Relaxed crystal structures

GaTiTe (P4/nmm), relaxed in r2SCAN:
{"group": "P4/nmm", "origin": 2, "cell": {"a": 3.732, "c": 8.449}, "sites": [["Ti", "2c", 0.25, 0.25, 0.2507], ["Ga", "2a", 0.75, 0.25, 0], ["Te", "2c", 0.25, 0.25, 0.6364]]}

Ti6GaGe5Sb4Te2 (Pmm2), relaxed in r2SCAN:
{"group": "Pmm2", "cell": {"a": 3.685, "b": 3.681, "c": 25.953}, "sites": [["Te", "1b", 0, 0.5, 0.0446], ["Ti", "1c", 0.5, 0, 0.0875], ["Ga", "1a", 0, 0, 0.1686], ["Ge", "1d", 0.5, 0.5, 0.1688], ["Ti", "1b", 0, 0.5, 0.2485], ["Sb", "1c", 0.5, 0, 0.2898], ["Sb", "1b", 0, 0.5, 0.3646], ["Ti", "1c", 0.5, 0, 0.4093], ["Ge", "1a", 0, 0, 0.4878], ["Ge", "1d", 0.5, 0.5, 0.4878], ["Ti", "1b", 0, 0.5, 0.5663], ["Sb", "1c", 0.5, 0, 0.61], ["Sb", "1b", 0, 0.5, 0.6835], ["Ti", "1c", 0.5, 0, 0.7278], ["Ge", "1a", 0, 0, 0.8054], ["Ge", "1d", 0.5, 0.5, 0.8054], ["Ti", "1b", 0, 0.5, 0.8845], ["Te", "1c", 0.5, 0, 0.9306]]}

LiTi2N3 (Immm), relaxed in PBEsol:
{"group": "Immm", "cell": {"a": 2.958, "b": 9.03, "c": 4.098}, "sites": [["Li", "2a", 0, 0, 0], ["Ti", "4g", 0, 0.3371, 0], ["N", "2c", 0.5, 0.5, 0], ["N", "4h", 0, 0.3154, 0.5]]}

Li7Ti16N24 (Pmmm), relaxed in r2SCAN:
{"group": "Pmmm", "cell": {"a": 5.952, "b": 9.104, "c": 8.215}, "sites": [["Li", "1b", 0.5, 0, 0], ["Li", "1c", 0, 0, 0.5], ["Li", "1d", 0.5, 0, 0.5], ["Li", "4x", 0.2511, 0.5, 0.2504], ["Ti", "2m", 0, 0.3372, 0], ["Ti", "2n", 0, 0.3367, 0.5], ["Ti", "2o", 0.5, 0.3386, 0], ["Ti", "2p", 0.5, 0.3353, 0.5], ["Ti", "8A", 0.2481, 0.1613, 0.2463], ["N", "2q", 0, 0, 0.2527], ["N", "2s", 0.5, 0, 0.2478], ["N", "2k", 0.249, 0.5, 0], ["N", "2l", 0.2489, 0.5, 0.5], ["N", "4u", 0, 0.3136, 0.2493], ["N", "4v", 0.5, 0.3142, 0.2502], ["N", "4y", 0.2529, 0.1897, 0], ["N", "4z", 0.2498, 0.1858, 0.5]]}

Li11Ti24N36 (Pmmm), relaxed in PBEsol:
{"group": "Pmmm", "cell": {"a": 8.874, "b": 9.038, "c": 8.181}, "sites": [["Li", "2i", 0.3302, 0, 0], ["Li", "1c", 0, 0, 0.5], ["Li", "2j", 0.332, 0, 0.5], ["Li", "4x", 0.1673, 0.5, 0.25], ["Li", "2t", 0.5, 0.5, 0.2507], ["Ti", "2m", 0, 0.3369, 0], ["Ti", "2n", 0, 0.3361, 0.5], ["Ti", "4y", 0.3334, 0.338, 0], ["Ti", "4z", 0.3326, 0.3366, 0.5], ["Ti", "8A", 0.1652, 0.161, 0.2467], ["Ti", "4v", 0.5, 0.1635, 0.2496], ["N", "2q", 0, 0, 0.2517], ["N", "4w", 0.3323, 0, 0.249], ["N", "2k", 0.1672, 0.5, 0], ["N", "1f", 0.5, 0.5, 0], ["N", "2l", 0.1668, 0.5, 0.5], ["N", "1h", 0.5, 0.5, 0.5], ["N", "4u", 0, 0.315, 0.2493], ["N", "8A", 0.3339, 0.3154, 0.2501], ["N", "4y", 0.1685, 0.1884, 0], ["N", "2o", 0.5, 0.1842, 0], ["N", "4z", 0.1663, 0.185, 0.5], ["N", "2p", 0.5, 0.1836, 0.5]]}

Li9Ti20N30 (C2/m), relaxed in r2SCAN:
{"group": "C2/m", "cell": {"a": 20.763, "b": 9.102, "c": 5.952, "beta": 98.25}, "sites": [["Li", "2c", 0, 0, 0.5], ["Li", "4i", 0.2006, 0, 0.1013], ["Li", "4i", 0.1997, 0, 0.599], ["Li", "4i", 0.4, 0, 0.2], ["Li", "4i", 0.4, 0, 0.7], ["Ti", "4g", 0, 0.3372, 0], ["Ti", "4h", 0, 0.3388, 0.5], ["Ti", "8j", 0.2003, 0.3368, 0.1005], ["Ti", "8j", 0.1991, 0.3362, 0.5992], ["Ti", "8j", 0.4018, 0.3389, 0.1986], ["Ti", "8j", 0.4015, 0.3389, 0.703], ["N", "4i", 0.1013, 0, 0.0507], ["N", "4i", 0.099, 0, 0.5496], ["N", "4i", 0.3004, 0, 0.1497], ["N", "4i", 0.3001, 0, 0.6505], ["N", "4i", 0.5, 0, 0.249], ["N", "8j", 0.0996, 0.3133, 0.0497], ["N", "8j", 0.1001, 0.3144, 0.5502], ["N", "8j", 0.2998, 0.3144, 0.1498], ["N", "8j", 0.3002, 0.3141, 0.6501], ["N", "8j", 0.5, 0.3105, 0.2531]]}

Li9Ti20N30 (C2), relaxed in r2SCAN:
{"group": "C2", "cell": {"a": 20.972, "b": 9.05, "c": 5.956, "beta": 98.17}, "sites": [["Li", "2b", 0, 0, 0.5], ["Li", "4c", 0.1993, 0.0038, 0.098], ["Li", "4c", 0.2, 0.0048, 0.6011], ["Li", "4c", 0.4016, -0.0061, 0.1912], ["Li", "4c", 0.4016, -0.0061, 0.7102], ["Ti", "2a", 0, 0.0096, 0], ["Ti", "2a", 0, 0.6486, 0], ["Ti", "2b", 0, 0.355, 0.5], ["Ti", "2b", 0, 0.6676, 0.5], ["Ti", "4c", 0.1995, 0.3352, 0.1002], ["Ti", "4c", 0.1982, 0.6616, 0.0976], ["Ti", "4c", 0.2034, 0.3345, 0.6023], ["Ti", "4c", 0.2009, 0.6586, 0.602], ["Ti", "4c", 0.3977, 0.3377, 0.2057], ["Ti", "4c", 0.4019, 0.6733, 0.1985], ["Ti", "4c", 0.3985, 0.3375, 0.6928], ["Ti", "4c", 0.4035, 0.6721, 0.702], ["N", "4c", 0.097, 0.0022, 0.0483], ["N", "4c", 0.1025, -0.0026, 0.5502], ["N", "4c", 0.2992, 0.0008, 0.1507], ["N", "4c", 0.3003, 0.0001, 0.6483], ["N", "4c", 0.4999, 0.0121, 0.2706], ["N", "4c", 0.1071, 0.3111, 0.0539], ["N", "4c", 0.1, 0.6816, 0.0507], ["N", "4c", 0.0972, 0.3168, 0.5489], ["N", "4c", 0.0995, 0.69, 0.5487], ["N", "4c", 0.3019, 0.314, 0.1497], ["N", "4c", 0.2991, 0.6849, 0.1529], ["N", "4c", 0.3, 0.3166, 0.6516], ["N", "4c", 0.2978, 0.6849, 0.6452], ["N", "4c", 0.5003, 0.3269, 0.238], ["N", "4c", 0.5003, 0.6609, 0.2471]]}

Li9Ti20N30 (C2), relaxed in r2SCAN:
{"group": "C2", "cell": {"a": 20.746, "b": 9.21, "c": 5.941, "beta": 98.18}, "sites": [["Li", "2b", 0, 0, 0.5], ["Li", "4c", 0.202, 0.0284, 0.1], ["Li", "4c", 0.2001, 0.0327, 0.6007], ["Li", "4c", 0.3993, 0.0369, 0.1934], ["Li", "4c", 0.3992, 0.0386, 0.7061], ["Ti", "2a", 0, 0.3888, 0], ["Ti", "2a", 0, 0.7095, 0], ["Ti", "2b", 0, 0.3994, 0.5], ["Ti", "2b", 0, 0.7051, 0.5], ["Ti", "4c", 0.1962, 0.3661, 0.1018], ["Ti", "4c", 0.2018, 0.6894, 0.0958], ["Ti", "4c", 0.2038, 0.3664, 0.6], ["Ti", "4c", 0.1979, 0.6885, 0.6012], ["Ti", "4c", 0.3963, 0.3695, 0.1938], ["Ti", "4c", 0.4004, 0.6869, 0.1963], ["Ti", "4c", 0.3983, 0.37, 0.7053], ["Ti", "4c", 0.3998, 0.6865, 0.7024], ["N", "4c", 0.106, 0.0238, 0.0545], ["N", "4c", 0.0976, 0.0295, 0.5493], ["N", "4c", 0.3006, 0.0301, 0.1522], ["N", "4c", 0.3004, 0.0277, 0.6487], ["N", "4c", 0.4999, 0.0315, 0.2534], ["N", "4c", 0.101, 0.3495, 0.0504], ["N", "4c", 0.1, 0.7156, 0.0509], ["N", "4c", 0.0886, 0.329, 0.5457], ["N", "4c", 0.1012, 0.7139, 0.5496], ["N", "4c", 0.3003, 0.3417, 0.1508], ["N", "4c", 0.301, 0.7135, 0.1515], ["N", "4c", 0.2978, 0.344, 0.6493], ["N", "4c", 0.3023, 0.7149, 0.6494], ["N", "4c", 0.5006, 0.3416, 0.2533], ["N", "4c", 0.4997, 0.6835, 0.1178]]}
